Relaxed structures from a DFT study of these cases:
- a Ga vacancy near the interface of amorphous Al2O3 on amorphous InGa3Zn2O8
- a Ga vacancy with added 3 H near the interface of amorphous Al2O3 on amorphous InGa3Zn2O8

They can include metastable forms and reference structures, such as a clean host or a free molecule. Learned potentials proposed many of the starting structures, and made any amorphous part.

A periodic cell (Al52Ga29H3In10O158Zn20), relaxed in HSE06:
272
Lattice="11 0 0 0 11 0 0 0 25.3497" pbc="T T T"
Ga 8.371 3.938 0.22
O 7.859 9.363 0.22
O 0.272 9.906 0.27
In 2.53 3.901 0.397
Zn 7.525 0.307 0.691
Zn 3.587 0.689 0.668
O 5.614 7.198 0.719
Ga 5.537 5.242 0.948
Ga 9.578 9.084 0.919
Ga 3.432 7.338 0.978
O 3.681 5.471 1.114
O 8.944 5.493 1.145
O 5.783 3.187 1.199
In 10.974 6.192 1.23
O 1.507 7.721 1.169
O 8.987 2.861 1.595
O 0.338 0.997 1.731
O 2.968 2.312 1.672
Zn 10.936 2.887 1.656
O 3.276 10.128 1.739
Zn 1.432 9.702 1.879
O 8.974 10.54 2.135
O 6.278 0.359 2.189
O 0.738 4.491 2.348
O 9.874 7.797 2.322
Ga 6.04 2.102 2.619
O 3.918 7.821 2.749
O 5.975 5.516 2.787
Zn 8.301 6.411 2.772
Ga 10.279 0.389 3.125
O 7.245 7.999 3.111
Zn 8.69 3.662 3.281
Ga 5.604 7.296 3.305
Ga 2.821 2.03 3.455
Ga 3.84 9.887 3.451
In 7.282 10.01 3.464
O 0.368 9.844 3.583
O 7.278 2.444 3.941
O 4.649 2.542 3.868
Zn 4.777 4.58 3.925
O 0.957 6.737 3.896
Ga 10.713 8.084 3.953
O 2.859 0.368 4.133
Ga 1.262 4.829 4.085
O 9.997 1.838 4.277
O 8.688 5.232 4.307
Zn 2.809 7.146 4.311
O 5.412 9.761 4.374
O 1.759 2.969 4.576
O 3.105 5.215 4.706
O 8.617 10.676 4.943
O 2.953 8.933 5.016
O 5.115 7.223 5.135
Zn 1.589 10.346 5.108
Ga 8.293 1.515 5.216
Ga 5.464 2.447 5.58
O 5.891 4.252 5.629
O 10.024 8.019 5.623
O 0.525 4.7 5.83
Zn 10.709 2.902 5.853
Ga 4.618 8.862 5.954
O 6.633 1.157 6.135
In 7.798 4.972 6.206
Zn 4.793 5.879 6.421
O 8.758 2.842 6.505
In 2.438 3.888 6.54
Zn 10.729 6.335 6.582
In 9.1 9.565 6.688
O 0.569 10.303 6.692
O 4.036 2.471 6.767
O 4.539 10.437 6.985
O 7.071 9.164 7.171
O 0.959 2.471 7.438
O 1.324 7.067 7.442
Ga 6.306 10.815 7.42
O 9.179 5.713 7.474
O 6.327 6.003 7.62
Zn 1.504 0.598 7.763
O 3.651 5.11 7.797
O 4.224 8.029 7.784
Ga 0.843 8.754 7.758
O 8.789 0.218 8.098
Ga 4.425 1.929 8.475
In 8.03 2.202 8.481
O 10.102 8.829 8.454
O 6.107 1.191 8.711
Zn 2.817 6.718 8.725
In 6.214 7.836 8.71
Ga 3.871 9.77 8.658
O 3.142 0.723 8.886
Ga 5.449 4.819 8.924
O 2.046 9.491 8.891
O 7.108 3.976 9.052
Ga 0.346 2.697 9.204
Zn 8.787 5.09 9.238
O 9.637 3.196 9.535
O 0.23 0.828 9.647
O 5.52 9.732 9.572
O 4.455 3.302 9.709
Ga 9.564 10.929 9.798
O 1.578 3.895 9.859
Ga 9.502 7.903 9.916
O 5.021 6.317 9.967
O 7.758 7.386 10.002
Zn 1.892 10.951 10.348
O 10.03 6.217 10.36
Zn 6.282 0.264 10.59
O 8.207 1.014 10.571
O 2.014 6.875 10.597
Ga 3.008 3.192 10.828
H 5.342 6.483 10.882
O 9.814 9.464 10.986
In 0.683 5.355 11.202
O 3.011 9.728 11.321
O 2.346 1.603 11.474
In 9.137 2.601 11.697
Zn 7.83 6.351 11.736
Ga 2.243 8.188 11.863
O 5.281 1.06 12.066
O 10.954 3.536 12.091
O 8.214 4.505 12.116
O 3.317 4.256 12.323
Zn 3.67 0.102 12.526
O 5.947 6.845 12.458
H 4.417 7.513 12.652
O 10.266 1.044 12.822
Ga 1.05 1.462 12.833
Ga 9.884 9.083 12.842
O 8.483 7.851 12.947
O 0.66 8.284 12.975
H 2.871 3.808 13.068
Zn 4.885 5.249 13.081
O 3.552 7.597 13.119
O 0.698 5.622 13.298
Ga 6.111 2.001 13.382
O 1.972 0.002 13.532
O 7.992 2.142 13.579
O 6.052 3.811 13.629
Ga 6.746 8.211 13.57
Al 7.871 4.133 13.815
O 6.517 10.002 13.767
Al 0.168 4.046 13.871
O 1.425 2.781 14.001
Al 0.738 7.039 14.276
O 9.733 10.009 14.426
Ga 9.428 0.947 14.573
O 9.535 4.04 14.587
O 7.526 5.646 14.804
O 4.271 5.733 14.993
Al 3.773 7.544 15.004
O 5.509 1.422 15.075
O 5.823 7.635 15.146
O 3.427 9.35 15.179
Al 2.047 10.476 15.183
O 2.128 6.802 15.273
O 10.363 7.281 15.313
Al 6.448 10.879 15.267
O 3.249 3.439 15.634
Al 5.916 5.8 15.683
O 10.556 1.912 15.832
Al 1.587 2.552 15.808
O 0.813 4.293 15.821
Al 2.608 5.105 15.807
Al 8.809 6.5 15.752
O 8.05 0.396 15.868
Al 10.01 8.995 15.92
O 2.325 0.959 16.067
Al 4.781 2.756 16.139
O 8.342 8.231 16.114
O 0.715 9.658 16.061
Al 9.888 3.572 16.364
O 5.874 4.143 16.499
O 5.797 9.84 16.529
Al 6.678 8.259 16.747
Al 4.137 9.411 16.819
O 9.058 5.189 16.941
O 8.182 2.877 16.955
O 4.077 7.669 16.998
O 6.764 6.403 17.2
Al 7.402 4.409 17.375
Al 8.053 1.213 17.451
O 4.421 1.944 17.643
O 2.633 5.323 17.569
O 2.95 10.226 17.696
O 1.628 2.587 17.78
Al 1.201 9.646 17.799
Al 2.778 1.063 17.917
Al 2.914 6.974 18.136
O 10.291 9.136 18.142
O 10.425 3.496 18.189
O 1.483 7.978 18.248
O 6.647 0.631 18.344
Al 1.288 4.356 18.337
O 9.463 0.836 18.456
Al 0.024 1.831 18.533
O 6.941 8.559 18.481
O 0.979 0.239 18.599
O 0.223 5.754 18.609
Al 7.347 6.85 18.937
Al 9.567 5.077 18.951
Al 10.84 7.462 18.968
O 7.607 4.791 19.091
O 9.091 6.878 19.086
Al 5.242 1.574 19.195
Al 9.565 10.286 19.345
Al 6.481 10.083 19.407
O 4.807 9.382 19.618
O 3.498 0.978 19.669
O 3.564 6.804 19.749
O 6.057 2.927 20.133
O 1.991 4.265 20.062
O 6.061 6.458 20.099
O 8.073 10.119 20.227
O 0.565 1.928 20.253
Al 1.079 0.182 20.481
Al 6.243 4.715 20.524
O 5.804 0.479 20.622
Al 4.998 7.857 20.608
O 2.198 9.773 20.598
O 9.879 4.716 20.678
O 0.272 7.523 20.687
Al 3.876 10.505 20.659
Al 3.042 5.517 20.813
O 10.535 10.357 20.781
Al 1.408 3.058 21.24
O 4.463 4.617 21.393
Al 6.663 1.833 21.476
Al 0.137 5.846 21.529
Al 1.817 8.174 21.527
O 6.339 8.642 21.562
O 1.895 6.272 21.911
O 3.686 8.204 21.864
Al 7.709 9.597 21.882
O 8.339 2.362 21.973
O 7.275 4.891 22.034
Al 8.961 4.229 22.142
O 1.097 0.427 22.277
O 2.777 2.462 22.253
O 0.517 4.007 22.392
O 4.005 10.945 22.474
Al 10.718 10.197 22.589
Al 4.225 3.397 22.653
O 9.189 9.072 22.714
O 7.199 0.116 22.845
O 5.712 2.46 22.843
O 9.875 6.047 22.766
Al 2.572 0.836 23.038
O 0.907 8.848 23.034
Al 6.654 5.777 23.443
O 5.09 6.416 23.435
Al 8.526 1.377 23.459
Al 9.329 7.488 23.538
Al 4.29 7.929 23.469
Al 5.467 10.821 23.507
O 10.027 0.492 23.87
O 9.326 3.782 23.937
O 7.658 7.124 24.022
Al 0.092 3.98 24.061
O 5.465 9.157 24.123
O 4.113 3.49 24.414
O 2.963 8.037 24.629
O 2.153 0.565 24.691
Al 5.767 2.596 24.766
O 6.697 4.597 24.832
Al 1.127 8.404 24.774
O 5.175 0.866 24.897
O 7.583 1.918 24.865
O 0.971 5.158 25.012
O 10.341 7.715 24.981
Al 6.647 8.197 25.047
O 0.566 2.606 25.064
Al 0.441 0.763 25.214

A periodic cell (Al52Ga29H3In10O158Zn20, charge +4), relaxed in HSE06:
272
Lattice="11 0 0 0 11 0 0 0 25.3497" pbc="T T T"
Ga 8.399 3.83 0.136
O 7.822 9.357 0.22
O 0.32 9.879 0.247
In 2.554 3.853 0.338
Zn 7.336 0.283 0.574
O 5.59 7.149 0.636
Zn 3.644 0.656 0.67
Ga 5.652 5.231 0.915
Ga 9.586 9.094 0.855
Ga 3.497 7.299 0.991
O 8.962 5.399 1.061
O 5.852 3.196 1.181
In 10.978 6.175 1.155
O 1.559 7.675 1.167
O 3.739 5.356 1.278
O 9.069 2.738 1.482
Zn 0.009 2.865 1.577
O 0.445 0.985 1.677
O 3.062 2.321 1.687
O 3.347 10.074 1.728
Zn 1.494 9.642 1.842
O 9.016 10.481 2.114
O 6.322 0.415 2.241
O 9.873 7.774 2.244
O 0.728 4.488 2.305
Ga 6.075 2.164 2.643
Zn 8.335 6.389 2.631
O 5.987 5.446 2.81
O 3.997 7.753 2.782
Ga 10.348 0.355 3
Zn 8.8 3.582 3.106
O 7.269 7.921 3.109
Zn 4.255 4.614 3.207
Ga 5.658 7.191 3.419
Ga 3.917 9.849 3.434
In 7.327 9.947 3.373
Ga 2.854 1.976 3.453
O 0.412 9.827 3.547
O 4.662 2.692 3.858
O 0.917 6.78 3.905
Ga 10.664 8.107 3.883
O 7.293 2.565 4.001
Ga 1.133 4.893 4.034
O 2.95 0.33 4.138
O 8.953 5.168 4.09
O 9.997 1.759 4.166
Zn 2.778 7.143 4.265
O 5.479 9.728 4.379
O 1.706 2.886 4.54
O 3.003 5.187 4.556
O 3.01 8.887 5.022
O 8.537 10.627 4.955
Ga 8.339 1.464 5.14
Zn 1.64 10.293 5.06
O 5.211 7.193 5.243
Ga 5.574 2.618 5.516
O 9.957 8.011 5.553
Zn 10.888 2.749 5.662
O 0.47 4.68 5.777
In 8.21 4.679 5.914
Ga 4.679 8.878 5.939
O 6.224 4.23 6.097
O 6.698 1.273 6.159
In 2.497 3.835 6.336
O 8.96 2.72 6.452
Zn 5.29 5.854 6.51
Zn 10.638 6.338 6.472
O 4.09 2.447 6.667
In 9.025 9.51 6.652
O 0.609 10.284 6.657
O 4.515 10.465 6.983
O 6.996 9.18 7.204
Ga 6.283 10.876 7.287
O 1.013 2.525 7.389
O 9.02 5.785 7.391
O 1.206 7.064 7.371
O 3.739 4.998 7.599
Zn 1.398 0.654 7.689
Ga 0.793 8.775 7.734
Zn 2.961 6.712 7.817
O 4.245 8.104 7.751
O 8.751 0.178 8.089
Ga 4.333 1.781 8.345
In 7.992 2.153 8.358
O 5.972 6.132 8.365
O 10.047 8.743 8.367
O 6.035 1.13 8.695
Ga 3.786 9.768 8.653
O 3.022 0.623 8.817
Ga 5.346 4.503 8.817
In 6.253 8.068 8.873
O 1.997 9.256 9.005
Ga 0.269 2.768 9.086
O 7.041 3.841 9.053
Zn 8.622 5.102 9.127
O 0.19 0.886 9.527
O 9.566 3.254 9.468
O 4.277 3.178 9.632
O 5.332 9.721 9.734
Ga 9.54 0.002 9.783
O 1.441 3.954 9.89
Ga 9.488 8.004 9.928
H 1.734 7.488 10.077
O 7.736 7.615 10.215
Zn 1.765 10.887 10.293
O 9.895 6.25 10.391
Zn 6.212 0.308 10.565
O 8.168 1.051 10.555
Ga 2.843 3.121 10.783
O 1.826 7.005 10.913
O 9.956 9.551 10.921
In 0.502 5.288 11.261
O 5.122 5.503 11.25
O 2.221 1.529 11.435
O 5.492 6.623 11.425
O 2.935 9.788 11.36
In 8.987 2.681 11.607
Zn 8.328 6.5 11.879
O 5.29 1.057 12.103
O 10.799 3.45 12.168
O 8.176 4.615 12.156
Ga 2.178 8.391 12.163
O 2.938 4.071 12.387
Zn 3.629 0.208 12.492
O 10.286 0.619 12.809
Ga 0.976 1.337 12.85
H 4.396 8.296 12.765
Ga 10.034 9.547 12.858
H 2.328 3.541 12.987
O 8.59 8.11 12.975
O 3.682 7.76 13.122
O 0.61 8.435 13.16
O 0.413 5.686 13.311
Ga 6.228 1.796 13.474
O 8.093 2.089 13.562
O 6.076 3.66 13.625
O 2.02 10.99 13.585
Zn 4.325 4.329 13.7
Al 7.827 4.17 13.837
Al 0.065 4.051 13.944
O 1.326 2.731 13.957
O 6.658 10.322 14.003
Ga 7.364 8.682 14.21
Al 0.603 7.08 14.354
O 9.6 10.024 14.619
Ga 9.362 0.933 14.685
O 9.444 4.033 14.666
O 7.521 5.727 14.747
O 4.284 5.808 14.989
Al 3.821 7.616 14.992
O 2.131 6.841 15.143
O 5.868 7.728 15.086
O 5.507 1.501 15.199
O 3.48 9.385 15.252
Al 2.117 10.516 15.256
O 3.314 3.521 15.452
O 10.318 7.308 15.513
Al 6.423 0.035 15.579
Al 5.938 5.895 15.635
O 0.864 4.341 15.706
O 10.54 1.958 15.823
Al 1.53 2.576 15.784
Al 2.557 5.178 15.781
Al 8.745 6.509 15.851
O 8.2 8.31 15.997
O 8.056 0.482 16.054
O 2.362 1.048 16.06
Al 10.042 9.05 16.089
O 0.75 9.705 16.068
Al 4.777 2.826 16.207
Al 9.752 3.535 16.427
O 5.857 4.234 16.47
O 5.774 9.839 16.655
Al 6.588 8.257 16.863
Al 4.127 9.411 16.936
O 9.01 5.177 16.974
O 4.117 7.655 17.008
O 8.099 2.906 17.052
O 6.811 6.44 17.178
Al 7.337 4.453 17.429
O 2.628 5.342 17.528
Al 8.016 1.271 17.632
O 4.381 2.056 17.701
O 1.618 2.646 17.744
O 2.915 10.298 17.675
Al 1.213 9.689 17.807
Al 2.762 1.127 17.931
Al 2.912 6.979 18.135
O 10.245 9.171 18.058
O 10.406 3.509 18.178
O 1.484 8.007 18.223
O 6.581 0.633 18.389
Al 1.316 4.378 18.359
O 9.473 0.902 18.524
O 0.956 0.275 18.59
Al 0.023 1.869 18.57
O 0.238 5.759 18.567
O 6.971 8.541 18.553
Al 9.584 5.086 18.944
Al 7.372 6.845 19.019
Al 10.864 7.453 18.962
O 7.584 4.848 19.125
O 9.12 6.894 19.054
Al 5.212 1.579 19.235
Al 9.591 10.327 19.344
O 4.733 9.384 19.511
Al 6.46 10.023 19.557
O 3.461 0.991 19.677
O 3.567 6.799 19.731
O 2.031 4.281 20.047
O 6.077 2.913 20.141
O 6.053 6.47 20.142
O 8.114 10.229 20.228
O 0.597 1.95 20.261
Al 1.105 0.197 20.482
Al 6.23 4.705 20.547
Al 4.97 7.874 20.546
O 2.198 9.77 20.57
Al 3.872 10.501 20.65
O 5.749 0.462 20.653
O 9.907 4.721 20.656
O 0.291 7.505 20.673
Al 3.071 5.527 20.826
O 10.581 10.329 20.762
Al 1.466 3.068 21.23
O 6.359 8.816 21.326
O 4.479 4.602 21.385
Al 6.687 1.798 21.478
Al 0.174 5.83 21.54
Al 1.831 8.179 21.511
O 3.714 8.232 21.831
O 8.365 2.351 21.918
O 1.931 6.296 21.912
Al 7.764 9.65 21.866
O 7.304 4.872 22.015
Al 8.977 4.193 22.092
O 1.115 0.426 22.277
O 2.804 2.459 22.257
O 0.585 4.045 22.355
O 4.006 10.934 22.474
Al 4.254 3.382 22.643
Al 10.751 10.185 22.579
O 9.213 9.062 22.696
O 7.232 0.14 22.829
O 5.723 2.427 22.838
O 9.904 6.007 22.778
Al 2.593 0.831 23.031
O 0.942 8.839 23.023
Al 8.606 1.435 23.44
Al 6.684 5.767 23.404
O 5.128 6.419 23.351
Al 4.293 7.909 23.437
Al 9.356 7.469 23.506
Al 5.489 10.822 23.459
O 10.066 0.486 23.863
O 9.386 3.671 23.865
Al 0.139 3.978 24.012
O 7.676 7.127 23.977
O 5.499 9.137 24.033
O 4.159 3.49 24.409
O 3 7.973 24.629
O 2.223 0.548 24.692
Al 5.804 2.595 24.737
O 7.604 1.953 24.821
O 6.732 4.581 24.779
Al 1.169 8.373 24.754
O 5.279 0.819 24.923
O 0.663 2.602 25.007
O 1.024 5.15 24.977
O 10.363 7.705 24.952
Al 6.646 8.179 24.992
Al 0.499 0.737 25.171

A periodic cell (Al52Ga30In10O158Zn20), relaxed in r2SCAN:
270
Lattice="11 0 0 0 11 0 0 0 25.3497" pbc="T T T"
Ga 8.381 3.871 0.205
O 7.873 9.374 0.225
O 0.3 9.908 0.271
In 2.532 3.916 0.42
Zn 7.598 0.35 0.688
Zn 3.631 0.669 0.697
O 5.641 7.187 0.735
Ga 9.606 9.091 0.898
Ga 5.559 5.229 0.963
Ga 3.447 7.346 1.01
O 8.974 5.436 1.104
O 5.808 3.201 1.208
O 3.701 5.474 1.154
In 10.998 6.188 1.22
O 1.527 7.729 1.185
O 9.041 2.774 1.552
O 3.017 2.301 1.652
Zn 10.98 2.862 1.68
O 3.326 10.061 1.693
O 0.402 0.979 1.774
Zn 1.465 9.722 1.888
O 6.276 0.375 2.132
O 9.01 10.568 2.083
O 0.818 4.469 2.29
O 9.871 7.785 2.286
Ga 6.047 2.108 2.629
Zn 8.307 6.372 2.699
O 6.023 5.497 2.803
O 3.943 7.799 2.784
O 7.289 7.966 3.106
Ga 10.291 0.373 3.153
Zn 8.778 3.588 3.232
Ga 5.638 7.277 3.324
Ga 2.831 2.028 3.429
Ga 3.883 9.828 3.423
In 7.285 10 3.359
O 0.387 9.822 3.571
O 0.993 6.73 3.829
O 7.315 2.46 3.913
O 4.65 2.55 3.865
Zn 4.776 4.585 3.913
Ga 10.734 8.056 3.905
Ga 1.278 4.827 4.042
O 2.922 0.349 4.058
O 8.784 5.192 4.203
O 9.995 1.859 4.265
Zn 2.817 7.149 4.387
O 5.46 9.749 4.35
O 1.753 2.951 4.546
O 3.108 5.21 4.692
O 8.641 10.675 4.821
O 3.01 8.938 5.028
O 5.171 7.207 5.147
Zn 1.665 10.374 5.055
Ga 8.277 1.496 5.213
Ga 5.411 2.432 5.598
O 5.871 4.24 5.621
O 9.99 7.947 5.551
Zn 10.704 2.921 5.815
O 0.511 4.714 5.768
In 7.83 4.899 6.04
Ga 4.715 8.871 5.976
O 6.596 1.131 6.067
O 8.748 2.832 6.494
In 2.44 3.928 6.504
Zn 4.858 5.896 6.452
In 8.918 9.439 6.499
Zn 10.725 6.306 6.588
O 0.577 10.397 6.566
O 3.985 2.462 6.768
O 4.528 10.452 6.998
O 6.917 9.086 7.079
O 1.339 7.144 7.238
O 0.953 2.56 7.407
O 9.182 5.598 7.393
Ga 6.321 10.83 7.409
Zn 1.503 0.67 7.644
O 6.416 5.975 7.636
Ga 0.831 8.832 7.574
O 4.221 8.012 7.747
O 8.579 0.189 7.824
O 3.626 5.169 7.769
O 10.049 8.954 8.265
Ga 4.337 1.902 8.499
In 8.004 2.213 8.498
Zn 2.712 6.82 8.628
O 6.036 1.187 8.704
Ga 3.796 9.751 8.652
O 3.059 0.674 8.84
In 6.137 7.785 8.777
Ga 5.263 4.75 8.942
Zn 8.096 5.406 8.932
O 1.963 9.422 8.855
Ga 0.277 2.721 9.143
O 6.926 3.874 9.058
O 0.154 0.796 9.373
Ga 9.573 10.699 9.376
O 5.468 9.659 9.589
O 9.576 3.124 9.684
O 4.228 3.306 9.656
O 7.968 7.201 9.794
Ga 9.706 7.838 9.755
O 10.781 6.462 9.945
O 5.296 6.205 10.04
O 1.304 3.92 10.069
Zn 1.744 0.051 10.28
O 8.185 0.728 10.335
Zn 6.245 0.188 10.516
O 2.769 7.101 10.538
O 9.813 9.405 10.723
Ga 2.883 3.463 10.939
In 10.618 4.94 11.222
O 2.951 9.933 11.215
O 2.446 1.738 11.525
In 9.309 1.826 11.641
Ga 4.3 6.553 11.585
Zn 7.712 6.761 11.734
Ga 2.219 8.369 11.783
O 5.42 1.084 12.022
O 3.668 4.727 12.046
O 8.587 5.079 12.104
O 10.693 0.319 12.233
O 10.688 3.139 12.284
Zn 3.773 0.201 12.426
O 5.965 7.253 12.378
Ga 9.994 9.465 12.623
Ga 1.18 1.248 12.815
O 0.601 8.297 12.812
O 8.44 8.323 12.847
O 3.443 7.604 12.97
O 0.479 5.428 13.149
Ga 6.404 1.732 13.418
O 8.271 1.553 13.48
O 6.43 3.618 13.467
Zn 4.618 4.319 13.606
Ga 6.697 8.513 13.557
O 2.2 10.913 13.585
Al 8.013 4.475 13.659
Al 0.102 3.876 13.932
O 6.388 10.277 13.916
Al 0.672 6.928 13.999
O 1.221 2.5 14.092
O 9.806 10.13 14.424
O 9.429 3.903 14.617
Al 3.674 7.505 14.725
O 7.551 5.794 14.764
Ga 9.312 0.854 14.905
O 4.331 5.778 14.916
O 2.057 6.703 15.071
O 10.354 7.243 15.132
O 5.587 1.553 15.153
O 5.931 7.774 15.171
O 3.43 9.213 15.231
Al 2.132 10.418 15.245
O 3.33 3.467 15.443
Al 6.334 10.966 15.501
O 0.832 4.229 15.728
Al 2.539 5.106 15.749
Al 5.936 5.99 15.675
Al 10.102 8.954 15.716
Al 1.625 2.505 15.824
Al 8.827 6.555 15.789
O 10.457 1.849 16.017
O 7.97 0.336 16.105
O 2.386 0.936 16.096
O 0.732 9.628 16.095
Al 4.815 2.824 16.206
O 8.475 8.302 16.189
Al 9.78 3.527 16.418
O 5.863 4.266 16.456
O 5.736 9.842 16.678
Al 6.784 8.349 16.783
O 9.064 5.183 16.92
Al 4.12 9.223 16.875
O 8.099 2.881 17.05
O 4.144 7.504 17.063
O 6.869 6.469 17.195
Al 7.375 4.474 17.378
O 2.61 5.259 17.516
Al 8.019 1.24 17.635
O 4.401 2.017 17.689
O 1.643 2.592 17.75
O 2.951 10.157 17.684
Al 2.777 1.006 17.939
Al 1.19 9.595 17.861
O 10.415 3.484 18.2
Al 2.939 6.884 18.158
O 1.522 7.907 18.237
O 6.588 0.64 18.43
Al 1.295 4.328 18.374
O 10.396 9.131 18.361
Al 0.023 1.809 18.522
O 7.016 8.598 18.532
O 1.02 0.25 18.592
O 9.456 0.836 18.567
O 0.237 5.728 18.631
Al 9.578 5.063 18.985
Al 7.381 6.881 18.973
Al 10.875 7.448 19.02
O 7.61 4.802 19.101
O 9.12 6.861 19.12
Al 5.205 1.583 19.251
Al 9.566 10.272 19.441
Al 6.468 10.077 19.483
O 4.803 9.354 19.64
O 3.488 0.943 19.681
O 3.566 6.76 19.783
O 2.022 4.247 20.078
O 6.072 6.463 20.099
O 0.589 1.934 20.243
O 6.065 2.918 20.155
O 8.063 10.162 20.304
Al 1.091 0.188 20.503
Al 6.252 4.713 20.533
Al 5 7.836 20.631
O 2.187 9.755 20.603
O 5.762 0.467 20.687
O 9.9 4.69 20.701
O 0.298 7.482 20.739
Al 3.876 10.472 20.698
Al 3.054 5.496 20.863
O 10.543 10.395 20.858
Al 1.44 3.031 21.257
O 4.492 4.614 21.407
Al 6.667 1.812 21.505
Al 0.167 5.809 21.584
Al 1.828 8.163 21.562
O 6.355 8.636 21.574
O 3.696 8.211 21.88
Al 7.72 9.595 21.945
O 8.349 2.348 21.955
O 7.291 4.891 22.035
O 1.926 6.252 21.973
Al 8.959 4.199 22.141
O 1.13 0.456 22.301
O 2.82 2.456 22.261
O 0.562 3.996 22.404
O 4.006 10.916 22.511
Al 10.743 10.215 22.639
Al 4.248 3.411 22.678
O 9.886 6.008 22.806
O 9.212 9.065 22.751
O 7.212 0.124 22.886
O 5.732 2.475 22.862
Al 2.604 0.842 23.076
O 0.939 8.863 23.055
O 5.104 6.408 23.423
Al 8.567 1.414 23.472
Al 6.671 5.773 23.45
Al 4.306 7.922 23.485
Al 5.478 10.815 23.538
Al 9.347 7.469 23.553
O 10.049 0.504 23.904
O 9.35 3.7 23.914
O 7.672 7.122 24.037
Al 0.111 3.968 24.068
O 5.483 9.148 24.141
O 4.128 3.515 24.433
O 2.984 8.02 24.641
O 2.183 0.557 24.725
Al 5.771 2.613 24.777
O 6.715 4.584 24.822
Al 1.16 8.402 24.789
O 5.182 0.884 24.901
O 7.592 1.948 24.866
O 0.987 5.179 24.981
O 10.369 7.71 24.981
O 0.602 2.606 25.082
Al 6.668 8.197 25.069
Al 0.476 0.764 25.248
